Relaxed crystal structures

Ta7Mo2Ga3 (P42/mmc), relaxed in r2SCAN:
{"group": "P4_2/mmc", "cell": {"a": 5.125, "c": 15.251}, "sites": [["Ta", "2e", 0, 0, 0.25], ["Mo", "4g", 0, 0, 0.0793], ["Ga", "2c", 0, 0.5, 0], ["Ga", "4i", 0, 0.5, 0.3332], ["Ta", "4k", 0.2501, 0.5, 0.5], ["Ta", "8p", 0.5, 0.2508, 0.3336]]}

Ta8MoGa2Sn (P42/mmc), relaxed in r2SCAN:
{"group": "P4_2/mmc", "cell": {"a": 5.195, "c": 15.496}, "sites": [["Mo", "2e", 0, 0, 0.25], ["Ta", "4g", 0, 0, 0.0904], ["Sn", "2c", 0, 0.5, 0], ["Ga", "4i", 0, 0.5, 0.3347], ["Ta", "4k", 0.2471, 0.5, 0.5], ["Ta", "8p", 0.5, 0.2522, 0.3294]]}

MgTa9MoGa (P3c1), relaxed in r2SCAN:
{"group": "P3c1", "cell": {"a": 7.366, "c": 9.014}, "sites": [["Mo", "2a", 0, 0, 0], ["Mg", "2b", "1/3", "2/3", 0.6622], ["Ga", "2c", "2/3", "1/3", 0.3282], ["Ta", "6d", -0.0026, 0.7532, 0.2499], ["Ta", "6d", 0.6698, 0.0889, 0.578], ["Ta", "6d", 0.3343, 0.4092, 0.912]]}

Ta8MoGa2Sn (Cccm), relaxed in r2SCAN:
{"group": "Cccm", "cell": {"a": 7.32, "b": 22.055, "c": 5.175}, "sites": [["Mo", "4a", 0, 0, 0.25], ["Ta", "8h", 0, 0.3381, 0.25], ["Sn", "4e", 0.25, 0.25, 0], ["Ga", "8l", 0.7539, 0.0799, 0], ["Ta", "8l", 0.1218, 0.1209, 0], ["Ta", "8l", 0.1261, 0.4591, 0], ["Ta", "8l", 0.131, 0.7963, 0]]}

Ta8MoGa2Sn (Cccm), relaxed in PBEsol:
{"group": "Cccm", "cell": {"a": 7.269, "b": 21.958, "c": 5.142}, "sites": [["Mo", "4a", 0, 0, 0.25], ["Ta", "8h", 0, 0.3384, 0.25], ["Sn", "4e", 0.25, 0.25, 0], ["Ga", "8l", 0.7542, 0.0796, 0], ["Ta", "8l", 0.1215, 0.1211, 0], ["Ta", "8l", 0.1262, 0.4591, 0], ["Ta", "8l", 0.1324, 0.7965, 0]]}

Ta8MoGa2Ge (Cccm), relaxed in r2SCAN:
{"group": "Cccm", "cell": {"a": 7.262, "b": 21.792, "c": 5.124}, "sites": [["Mo", "4a", 0, 0, 0.25], ["Ta", "8h", 0, 0.3326, 0.25], ["Ge", "4e", 0.25, 0.25, 0], ["Ga", "8l", 0.7535, 0.0827, 0], ["Ta", "8l", 0.1266, 0.1239, 0], ["Ta", "8l", 0.13, 0.4599, 0], ["Ta", "8l", 0.119, 0.7911, 0]]}

HfTa8MoGa2 (Cccm), relaxed in r2SCAN:
{"group": "Cccm", "cell": {"a": 7.341, "b": 22.191, "c": 5.166}, "sites": [["Mo", "4a", 0, 0, 0.25], ["Ta", "8h", 0, 0.3387, 0.25], ["Hf", "4e", 0.25, 0.25, 0], ["Ga", "8l", 0.7532, 0.0793, 0], ["Ta", "8l", 0.1202, 0.1205, 0], ["Ta", "8l", 0.1266, 0.4595, 0], ["Ta", "8l", 0.1318, 0.7969, 0]]}

Hf2Ta6MoSn3 (Cccm), relaxed in r2SCAN:
{"group": "Cccm", "cell": {"a": 7.446, "b": 22.83, "c": 5.325}, "sites": [["Mo", "4a", 0, 0, 0.25], ["Hf", "8h", 0, 0.3341, 0.25], ["Sn", "4e", 0.25, 0.25, 0], ["Sn", "8l", 0.7555, 0.081, 0], ["Ta", "8l", 0.1258, 0.1231, 0], ["Ta", "8l", 0.1308, 0.4608, 0], ["Ta", "8l", 0.1261, 0.794, 0]]}

Ta8MoGa2Sn (P-3m1), relaxed in r2SCAN:
{"group": "P-3m1", "cell": {"a": 4.627, "c": 11.291}, "sites": [["Sn", "1a", 0, 0, 0], ["Mo", "1b", 0, 0, 0.5], ["Ga", "2d", "1/3", "2/3", 0.3322], ["Ta", "2d", "1/3", "2/3", 0.088], ["Ta", "2d", "2/3", "1/3", 0.1708], ["Ta", "2c", 0, 0, 0.2614], ["Ta", "2d", "2/3", "1/3", 0.4215]]}

Ta8MoGa2Sn (C2/c), relaxed in r2SCAN:
{"group": "C2/c", "cell": {"a": 12.704, "b": 7.361, "c": 8.961, "beta": 90.22}, "sites": [["Sn", "4a", 0, 0, 0], ["Ga", "8f", 0.333, -0.002, 0.3413], ["Mo", "4e", 0, 0.7304, 0.25], ["Ta", "8f", 0.1328, 0.1335, 0.2493], ["Ta", "8f", 0.3344, 0.7558, 0.5943], ["Ta", "8f", 0.4568, 0.1156, 0.5896], ["Ta", "8f", 0.2126, 0.1294, 0.5893]]}

Ta6Mo2FeBe3 (P-3m1), relaxed in r2SCAN:
{"group": "P-3m1", "cell": {"a": 4.403, "c": 10.761}, "sites": [["Be", "1a", 0, 0, 0], ["Fe", "1b", 0, 0, 0.5], ["Be", "2d", "1/3", "2/3", 0.3272], ["Ta", "2d", "1/3", "2/3", 0.0831], ["Mo", "2d", "2/3", "1/3", 0.1708], ["Ta", "2c", 0, 0, 0.2593], ["Ta", "2d", "2/3", "1/3", 0.4241]]}
